Relaxed point defects in CuGaOS (P21/c)

Each is one defect in a periodic cell, named by the atoms that it adds and removes. Nearby atoms may have rearranged, and its site needn't be the most stable one. Unless it was free, the lattice is the bulk crystal's, which may come from another functional.

One Ga vacancy (Cu16Ga15O16S16, net moment 1.5 μB), relaxed in r2SCAN:
63
Lattice="0 -10.5092 0 -8.5962 5.2546 5.447 -0.1547 21.0184 -11.7677" pbc="T T T"
Cu -0.188 11.751 -11.698
S -1.378 15.774 -10.325
S -1.427 10.425 -10.217
Cu -0.119 9.141 -8.657
Cu -0.129 11.709 -8.683
O -4.201 14.833 -8.367
O -4.126 20.123 -8.275
Ga -5.396 16.288 -8.077
Ga -5.295 21.572 -7.941
S -1.405 7.725 -7.308
S -1.385 13.241 -7.347
Ga -3.53 8.353 -7.094
Ga -3.552 13.732 -7.041
O -4.727 17.418 -6.766
O -4.682 12.248 -6.669
Cu -8.666 19.627 -6.219
Cu -0.101 6.501 -5.789
O -4.215 9.047 -5.475
O -4.215 14.407 -5.397
Ga -5.217 7.498 -5.011
Ga -5.28 12.893 -4.93
S -7.526 13.162 -4.887
S -7.434 18.243 -4.762
S -1.314 -0.023 -4.462
S -1.255 5.139 -4.312
Ga -3.493 10.155 -4.19
Ga -3.488 4.902 -3.961
O -4.666 11.57 -3.782
O -4.111 6.686 -3.75
Cu -8.634 11.77 -3.429
Cu -8.697 19.702 -3.431
Cu -0.099 -1.329 -2.929
Cu -0.082 1.265 -2.943
O -4.14 3.845 -2.68
O -4.156 9.361 -2.601
Ga -3.687 7.616 -2.072
Ga -5.213 10.837 -2.059
S -7.424 10.503 -1.895
S -7.348 15.703 -1.946
S -1.39 -2.69 -1.605
S -1.221 2.615 -1.382
Ga -3.442 3.069 -1.249
O -4.533 1.532 -0.838
O -4.507 6.683 -0.806
Cu -8.612 6.516 -0.638
Cu -8.623 14.41 -0.593
Cu -8.616 9.126 -0.382
Cu -0.02 -3.929 -0.122
Cu -0.267 -1.395 -0.043
O -4.428 -1.282 0.51
O -4.029 3.662 0.479
Ga -5.129 7.558 0.641
Ga -5.215 2.226 0.79
S -7.399 2.639 0.994
S -7.404 7.714 0.964
Ga -3.431 -5.581 1.677
Ga -3.5 -0.366 1.71
O -4.548 -4.099 2.045
O -4.519 1.206 2.159
Cu -8.595 1.271 2.529
Cu -8.499 9.09 2.514
S -7.29 -0.044 3.991
S -7.384 5.229 3.978

One Cu vacancy (Cu15Ga16O16S16), relaxed in r2SCAN:
63
Lattice="0 -10.5092 0 -8.5962 5.2546 5.447 -0.1547 21.0184 -11.7677" pbc="T T T"
Cu -0.321 19.687 -11.592
S -1.397 15.864 -10.272
S -1.418 10.625 -10.222
Cu -0.128 14.431 -8.897
O -4.177 14.774 -8.312
O -4.176 20.002 -8.332
Ga -5.397 16.216 -8.072
Ga -5.369 21.462 -8.079
S -1.366 13.119 -7.462
S -1.316 7.999 -7.333
Ga -3.483 8.327 -7.077
Ga -3.463 13.598 -7.068
O -4.699 12.149 -6.841
O -4.693 17.392 -6.829
Cu -8.719 17.055 -6.319
Cu -8.683 19.678 -6.108
Cu -0.269 3.88 -5.878
O -4.122 8.897 -5.379
O -4.142 14.154 -5.377
Ga -5.349 12.701 -5.147
Ga -5.354 17.971 -5.133
S -7.508 13.064 -4.851
S -7.49 18.247 -4.776
S -1.314 0.115 -4.41
S -1.312 5.314 -4.412
Ga -3.451 4.827 -4.135
Ga -3.435 10.077 -4.135
O -4.642 6.278 -3.885
O -4.655 11.525 -3.896
Cu -8.708 14.574 -3.456
Cu -8.695 11.811 -3.27
Cu -0.057 -1.272 -3.029
Cu -0.054 3.931 -3.019
O -4.074 4.257 -2.44
O -4.089 9.516 -2.442
Ga -5.327 5.688 -2.205
Ga -5.304 10.967 -2.203
S -7.424 10.417 -1.915
S -7.423 15.658 -1.917
S -1.266 -2.548 -1.477
S -1.225 2.725 -1.398
Ga -3.432 -2.189 -1.197
Ga -3.395 3.085 -1.187
O -4.611 1.637 -0.956
O -4.628 6.868 -0.955
Cu -8.635 6.583 -0.661
Cu -8.653 11.825 -0.563
Cu -8.629 14.468 -0.301
O -4.088 -1.628 0.495
O -4.052 3.637 0.515
Ga -5.256 2.185 0.747
Ga -5.293 7.43 0.737
S -7.421 2.515 1.046
S -7.458 7.796 0.976
Ga -3.365 -0.456 1.734
Ga -3.371 -5.688 1.764
O -4.601 -4.246 1.994
O -4.595 0.989 1.984
Cu -8.609 1.26 2.613
Cu -8.61 6.567 2.613
S -7.339 -0.111 3.985
S -7.367 5.174 3.996
Cu -8.555 1.32 5.334
